Relaxed structures from a DFT study of Co substituting for Cu at the (101)[010] symmetric tilt grain boundary in θ-CuAl2

They can include metastable forms and reference structures, such as a clean host or a free molecule. Learned potentials proposed many of the starting structures, and made any amorphous part.

A bicrystal and its third vector (Al112CoCu55), relaxed in r2SCAN:
168
Lattice="9.0021 -3.8423 -0.0015 6.0014 7.6847 0.0025 -0.0006 0.0092 26.4758" pbc="T T T"
Cu 6.038 -1.51 -0.001
Al 4.075 0.078 0
Al 10.077 0.079 0
Al 1.002 0.949 0.001
Al 6.999 0.952 0.001
Cu 3.038 2.332 0
Cu 9.038 2.332 0.002
Al 7.076 3.921 0.01
Al 4.002 4.795 0.004
Al 10.001 4.794 0.003
Cu 6.039 6.175 0.002
Al 8.061 -1.41 1.561
Al 5.063 2.434 1.563
Al 11.062 2.431 1.561
Al 8.059 6.272 1.565
Cu 8.963 -3.807 1.951
Cu 5.962 0.036 1.954
Cu 11.968 0.037 1.952
Cu 8.967 3.879 1.958
Al 2.093 1.573 2.362
Al 8.091 1.574 2.363
Al 5.093 5.416 2.366
Al 11.094 5.415 2.364
Al 3.964 0.07 3.492
Al 9.965 0.069 3.487
Al 6.965 3.915 3.493
Al 12.967 3.914 3.496
Cu 8.997 -2.264 3.797
Cu 5.995 1.579 3.803
Cu 11.998 1.581 3.801
Cu 9 5.42 3.808
Al 6.956 -0.772 4.164
Al 3.959 3.077 4.167
Al 9.962 3.072 4.17
Al 6.961 6.918 4.167
Al 2.036 1.582 5.345
Al 8.036 1.578 5.341
Al 5.044 5.429 5.359
Al 11.041 5.425 5.363
Cu 3.003 -0.761 5.686
Cu 8.999 -0.767 5.683
Cu 5.999 3.088 5.686
Cu 12.007 3.081 5.692
Al 8.033 -3.1 6.028
Al 5.044 0.748 6.03
Al 11.047 0.735 6.018
Al 8.045 4.585 6.04
Al 6.956 -0.763 7.211
Al 3.969 3.103 7.221
Al 9.971 3.079 7.205
Al 6.967 6.937 7.215
Cu 9.006 0.743 7.542
Cu 3.007 0.76 7.55
Cu 6.026 4.598 7.572
Cu 11.984 4.585 7.585
Al 3.956 -1.588 7.895
Al 9.97 -1.605 7.879
Al 6.97 2.245 7.866
Al 12.975 2.256 7.891
Al 8.034 -3.077 9.086
Al 11.058 0.742 9.054
Al 5.052 0.769 9.087
Al 8.065 4.574 9.135
Cu 5.995 -1.582 9.443
Cu 9.012 2.219 9.402
Cu 3.013 2.252 9.44
Cu 6.004 6.112 9.435
Al 2.064 -0.082 9.747
Al 8.032 -0.102 9.729
Al 5.035 3.766 9.755
Al 10.974 3.762 9.821
Al 9.921 -1.579 10.872
Al 6.974 2.31 10.879
Al 12.925 2.278 10.878
Al 9.872 6.015 10.91
Cu 6.048 -0.017 11.275
Cu 3.024 3.818 11.278
Co 8.987 3.767 11.266
Cu 6.072 7.63 11.288
Al 9.931 1.478 11.649
Al 6.978 -2.404 11.677
Al 3.95 1.418 11.683
Al 7.035 5.218 11.656
Al 10.883 3.771 12.941
Cu 8.976 -2.343 13.234
Al 5.006 -0.924 13.228
Al 10.975 -0.902 13.231
Al 7.941 -0.074 13.248
Cu 5.981 1.516 13.238
Cu 11.986 1.529 13.234
Al 14.076 2.833 13.229
Al 8.05 2.917 13.211
Al 4.934 3.763 13.23
Al 1.948 -0.07 13.266
Cu 8.985 5.358 13.269
Al 6.924 -2.45 14.766
Al 3.95 1.423 14.787
Al 9.973 1.445 14.786
Al 6.963 5.253 14.818
Cu 6.051 -0.034 15.186
Cu 3.05 3.812 15.182
Cu 9.048 3.807 15.203
Cu 6.035 7.654 15.193
Al 3.923 -1.573 15.588
Al 9.924 -1.572 15.592
Al 6.935 2.276 15.57
Al 12.924 2.277 15.593
Al 2.048 -0.067 16.718
Al 8.048 -0.067 16.722
Al 5.055 3.77 16.721
Al 11.048 3.773 16.736
Cu 6.015 -1.576 17.029
Cu 3.015 2.269 17.032
Cu 9.016 2.264 17.038
Cu 6.014 6.111 17.04
Al 8.053 -3.065 17.396
Al 5.054 0.775 17.392
Al 11.055 0.771 17.398
Al 8.055 4.613 17.415
Al 3.978 -1.575 18.59
Al 9.977 -1.577 18.589
Al 6.971 2.263 18.59
Al 12.973 2.265 18.588
Cu 3.01 0.767 18.914
Cu 9.009 0.766 18.919
Cu 6.006 4.609 18.922
Cu 12.012 4.61 18.919
Al 6.968 -0.737 19.261
Al 3.967 3.106 19.261
Al 9.97 3.105 19.267
Al 6.97 6.949 19.261
Al 8.045 -3.087 20.448
Al 5.044 0.756 20.446
Al 8.044 4.597 20.449
Al 11.044 0.756 20.453
Cu 3.003 -0.748 20.791
Cu 9.004 -0.748 20.792
Cu 6.001 3.094 20.795
Cu 12.005 3.094 20.794
Al 2.037 1.595 21.12
Al 8.038 1.595 21.124
Al 5.039 5.439 21.126
Al 11.04 5.438 21.124
Al 6.959 -0.755 22.312
Al 3.958 3.088 22.313
Al 9.96 3.086 22.313
Al 6.96 6.931 22.313
Cu 8.999 -2.25 22.675
Cu 5.997 1.593 22.678
Cu 11.999 1.593 22.678
Cu 8.997 5.434 22.677
Al 3.965 0.084 22.984
Al 9.966 0.085 22.986
Al 6.965 3.926 22.988
Al 12.968 3.927 22.987
Al 2.093 1.587 24.113
Al 8.094 1.586 24.115
Al 5.093 5.431 24.118
Al 11.094 5.429 24.116
Cu 8.966 -3.789 24.525
Cu 5.963 0.052 24.526
Cu 11.966 0.052 24.527
Cu 8.964 3.894 24.528
Al 8.062 -1.393 24.917
Al 5.062 2.448 24.919
Al 11.062 2.448 24.92
Al 8.061 6.29 24.918
Al 13.077 3.93 26.472

A bicrystal and its third vector (Al28CoCu13), relaxed in r2SCAN:
42
Lattice="3.0007 3.8423 0.004 -3.0007 3.8423 0.0046 -0.0028 0.0298 26.5155" pbc="T T T"
Al 1.093 3.917 0.007
Al -1.969 4.769 0.009
Cu 0.053 6.169 0.01
Al -0.925 2.428 1.576
Cu -0.025 0.033 1.966
Al -0.897 5.413 2.379
Al 0.968 3.913 3.507
Cu 0.002 1.578 3.819
Al -2.04 3.067 4.183
Al -0.953 5.425 5.365
Cu -0.002 3.084 5.708
Al 2.039 4.581 6.061
Al -2.045 3.072 7.233
Cu -0.013 4.58 7.597
Al 0.933 2.233 7.892
Al 2.024 4.574 9.164
Cu -0.035 6.084 9.425
Al -1.058 3.76 9.829
Al 0.917 2.241 10.925
Co 2.965 3.811 11.26
Al 1.002 5.336 11.653
Al -1.142 3.82 12.967
Al 2.028 2.986 13.203
Cu -0.035 1.569 13.275
Al 0.917 5.306 14.782
Cu -2.977 3.857 15.211
Al 0.921 2.319 15.561
Al -0.957 3.814 16.739
Cu 0.002 6.153 17.048
Al 2.045 4.663 17.418
Al 0.963 2.306 18.616
Cu 0.002 4.651 18.938
Al -2.039 3.148 19.286
Al 2.041 4.644 20.476
Cu 0 3.138 20.825
Al -0.957 5.481 21.153
Al -2.042 3.12 22.349
Cu 0.004 1.63 22.712
Al 0.974 3.961 23.021
Al -0.893 5.463 24.157
Cu -0.025 0.088 24.568
Al -0.922 2.486 24.962
